Relaxed structures: Nb5MoSn2

The amount of V in Nb5MoSn2 was varied, by putting it in place of one Nb atom (site 1 of 2) in cells of 32, 16 and 8 atoms. In each cell the atoms and the lattice relaxed.

Nb5MoSn2 (P-4m2), relaxed in LDA (GPAW):
{"group": "P-4m2", "cell": {"a": 5.17, "c": 5.189}, "sites": [["Mo", "1d", 0, 0, 0.5], ["Nb", "1a", 0, 0, 0], ["Nb", "4k", 0.2482, 0.5, 0.7482], ["Sn", "2g", 0, 0.5, 0.2502]]}

Nb5MoSn2 (P-4m2), relaxed in BEEF-vdW (VASP):
{"group": "P-4m2", "cell": {"a": 5.285, "c": 5.295}, "sites": [["Mo", "1d", 0, 0, 0.5], ["Nb", "1a", 0, 0, 0], ["Nb", "4k", 0.2489, 0.5, 0.7484], ["Sn", "2g", 0, 0.5, 0.2502]]}

Nb5MoSn2 (P-4m2), relaxed in r2SCAN+D3(BJ)-ATM (our DFT code):
{"group": "P-4m2", "cell": {"a": 5.238, "c": 5.265}, "sites": [["Mo", "1d", 0, 0, 0.5], ["Nb", "1a", 0, 0, 0], ["Nb", "4k", 0.248, 0.5, 0.7481], ["Sn", "2g", 0, 0.5, 0.25]]}

Nb5MoSn2 (P-4m2), relaxed in HSE06 (our DFT code):
{"group": "P-4m2", "cell": {"a": 5.235, "c": 5.259}, "sites": [["Mo", "1d", 0, 0, 0.5], ["Nb", "1a", 0, 0, 0], ["Nb", "4k", 0.2489, 0.5, 0.7483], ["Sn", "2g", 0, 0.5, 0.2499]]}

V substituting for Nb (site 1 of 2) in Nb5MoSn2 (P-4m2), 5% V, relaxed in r2SCAN (our DFT code):
{"group": "I-4m2", "cell": {"a": 10.489, "c": 10.527}, "sites": [["Mo", "2c", 0, 0.5, 0.25], ["Mo", "2d", 0, 0.5, 0.75], ["Mo", "4e", 0, 0, 0.2454], ["Nb", "2b", 0, 0, 0.5], ["Nb", "4f", 0, 0.5, 0.5005], ["Nb", "16j", 0.1241, 0.2504, 0.6266], ["Nb", "16j", 0.1245, 0.2493, 0.1257], ["Sn", "8i", 0, 0.2471, 0.8766], ["Sn", "8i", 0, 0.2496, 0.375], ["V", "2a", 0, 0, 0]]}

V substituting for Nb (site 1 of 2) in Nb5MoSn2 (P-4m2), 5% V, relaxed in PBEsol (our DFT code):
{"group": "I-4m2", "cell": {"a": 10.407, "c": 10.443}, "sites": [["Mo", "2c", 0, 0.5, 0.25], ["Mo", "2d", 0, 0.5, 0.75], ["Mo", "4e", 0, 0, 0.2457], ["Nb", "2b", 0, 0, 0.5], ["Nb", "4f", 0, 0.5, 0.5006], ["Nb", "16j", 0.1239, 0.2504, 0.6268], ["Nb", "16j", 0.1242, 0.2495, 0.1259], ["Sn", "8i", 0, 0.2469, 0.8768], ["Sn", "8i", 0, 0.2495, 0.3751], ["V", "2a", 0, 0, 0]]}

V substituting for Nb (site 1 of 2) in Nb5MoSn2 (P-4m2), 5% V, relaxed in BEEF-vdW (VASP):
{"group": "I-4m2", "cell": {"a": 10.545, "c": 10.562}, "sites": [["Mo", "2c", 0, 0.5, 0.25], ["Mo", "2d", 0, 0.5, 0.75], ["Mo", "4e", 0, 0, 0.2456], ["Nb", "2b", 0, 0, 0.5], ["Nb", "4f", 0, 0.5, 0.5006], ["Nb", "16j", 0.1243, 0.2504, 0.6265], ["Nb", "16j", 0.1246, 0.2495, 0.1258], ["Sn", "8i", 0, 0.2471, 0.8767], ["Sn", "8i", 0, 0.2495, 0.3751], ["V", "2a", 0, 0, 0]]}

V substituting for Nb (site 1 of 2) in Nb5MoSn2 (P-4m2), 5% V, relaxed in r2SCAN+D3(BJ)-ATM (our DFT code):
{"group": "I-4m2", "cell": {"a": 10.452, "c": 10.499}, "sites": [["Mo", "2c", 0, 0.5, 0.25], ["Mo", "2d", 0, 0.5, 0.75], ["Mo", "4e", 0, 0, 0.2453], ["Nb", "2b", 0, 0, 0.5], ["Nb", "4f", 0, 0.5, 0.5005], ["Nb", "16j", 0.1239, 0.2504, 0.6267], ["Nb", "16j", 0.1243, 0.2493, 0.1257], ["Sn", "8i", 0, 0.247, 0.8767], ["Sn", "8i", 0, 0.2495, 0.375], ["V", "2a", 0, 0, 0]]}

V substituting for Nb (site 1 of 2) in Nb5MoSn2 (P-4m2), 5% V, relaxed in HSE06 (our DFT code):
{"group": "I-4m2", "cell": {"a": 10.447, "c": 10.481}, "sites": [["Mo", "2c", 0, 0.5, 0.25], ["Mo", "2d", 0, 0.5, 0.75], ["Mo", "4e", 0, 0, 0.2446], ["Nb", "2b", 0, 0, 0.5], ["Nb", "4f", 0, 0.5, 0.5003], ["Nb", "16j", 0.1248, 0.2505, 0.6265], ["Nb", "16j", 0.1252, 0.249, 0.1256], ["Sn", "8i", 0, 0.2476, 0.8764], ["Sn", "8i", 0, 0.2497, 0.3751], ["V", "2a", 0, 0, 0]]}

V substituting for Nb (site 1 of 2) in Nb5MoSn2 (P-4m2), 10% V, relaxed in r2SCAN (our DFT code):
{"group": "I-42m", "cell": {"a": 7.404, "c": 10.484}, "sites": [["Mo", "4e", 0, 0, 0.2456], ["Nb", "2b", 0, 0, 0.5], ["Nb", "16j", 0.1251, 0.374, 0.8735], ["Sn", "8i", 0.2478, 0.2478, 0.1233], ["V", "2a", 0, 0, 0]]}

V substituting for Nb (site 1 of 2) in Nb5MoSn2 (P-4m2), 10% V, relaxed in PBEsol (our DFT code):
{"group": "I-42m", "cell": {"a": 7.346, "c": 10.401}, "sites": [["Mo", "4e", 0, 0, 0.2459], ["Nb", "2b", 0, 0, 0.5], ["Nb", "16j", 0.1255, 0.3739, 0.8733], ["Sn", "8i", 0.2476, 0.2476, 0.1231], ["V", "2a", 0, 0, 0]]}

V substituting for Nb (site 1 of 2) in Nb5MoSn2 (P-4m2), 10% V, relaxed in BEEF-vdW (VASP):
{"group": "I-42m", "cell": {"a": 7.445, "c": 10.519}, "sites": [["Mo", "4e", 0, 0, 0.2458], ["Nb", "2b", 0, 0, 0.5], ["Nb", "16j", 0.1251, 0.3743, 0.8734], ["Sn", "8i", 0.2478, 0.2478, 0.1232], ["V", "2a", 0, 0, 0]]}

V substituting for Nb (site 1 of 2) in Nb5MoSn2 (P-4m2), 10% V, relaxed in r2SCAN+D3(BJ)-ATM (our DFT code):
{"group": "I-42m", "cell": {"a": 7.378, "c": 10.456}, "sites": [["Mo", "4e", 0, 0, 0.2457], ["Nb", "2b", 0, 0, 0.5], ["Nb", "16j", 0.1253, 0.3738, 0.8734], ["Sn", "8i", 0.2478, 0.2478, 0.1233], ["V", "2a", 0, 0, 0]]}

V substituting for Nb (site 1 of 2) in Nb5MoSn2 (P-4m2), 10% V, relaxed in HSE06 (our DFT code):
{"group": "I-42m", "cell": {"a": 7.374, "c": 10.439}, "sites": [["Mo", "4e", 0, 0, 0.2446], ["Nb", "2b", 0, 0, 0.5], ["Nb", "16j", 0.124, 0.3741, 0.8738], ["Sn", "8i", 0.2484, 0.2484, 0.1237], ["V", "2a", 0, 0, 0]]}

V substituting for Nb (site 1 of 2) in Nb5MoSn2 (P-4m2), 20% V, relaxed in r2SCAN (our DFT code):
{"group": "P-4m2", "cell": {"a": 5.212, "c": 5.21}, "sites": [["Mo", "1d", 0, 0, 0.5], ["Nb", "4k", 0.2489, 0.5, 0.7456], ["Sn", "2g", 0, 0.5, 0.2438], ["V", "1a", 0, 0, 0]]}

V substituting for Nb (site 1 of 2) in Nb5MoSn2 (P-4m2), 20% V, relaxed in PBEsol (our DFT code):
{"group": "P-4m2", "cell": {"a": 5.171, "c": 5.168}, "sites": [["Mo", "1d", 0, 0, 0.5], ["Nb", "4k", 0.2484, 0.5, 0.7452], ["Sn", "2g", 0, 0.5, 0.2433], ["V", "1a", 0, 0, 0]]}

V substituting for Nb (site 1 of 2) in Nb5MoSn2 (P-4m2), 20% V, relaxed in LDA (GPAW):
{"group": "P-4m2", "cell": {"a": 5.122, "c": 5.126}, "sites": [["Mo", "1d", 0, 0, 0.5], ["Nb", "4k", 0.2481, 0.5, 0.7452], ["Sn", "2g", 0, 0.5, 0.2431], ["V", "1a", 0, 0, 0]]}

V substituting for Nb (site 1 of 2) in Nb5MoSn2 (P-4m2), 20% V, relaxed in BEEF-vdW (VASP):
{"group": "P-4m2", "cell": {"a": 5.241, "c": 5.228}, "sites": [["Mo", "1d", 0, 0, 0.5], ["Nb", "4k", 0.2492, 0.5, 0.7453], ["Sn", "2g", 0, 0.5, 0.2434], ["V", "1a", 0, 0, 0]]}

V substituting for Nb (site 1 of 2) in Nb5MoSn2 (P-4m2), 20% V, relaxed in r2SCAN+D3(BJ)-ATM (our DFT code):
{"group": "P-4m2", "cell": {"a": 5.194, "c": 5.195}, "sites": [["Mo", "1d", 0, 0, 0.5], ["Nb", "4k", 0.2487, 0.5, 0.7456], ["Sn", "2g", 0, 0.5, 0.2437], ["V", "1a", 0, 0, 0]]}

V substituting for Nb (site 1 of 2) in Nb5MoSn2 (P-4m2), 20% V, relaxed in HSE06 (our DFT code):
{"group": "P-4m2", "cell": {"a": 5.196, "c": 5.179}, "sites": [["Mo", "1d", 0, 0, 0.5], ["Nb", "4k", 0.251, 0.5, 0.7466], ["Sn", "2g", 0, 0.5, 0.2456], ["V", "1a", 0, 0, 0]]}
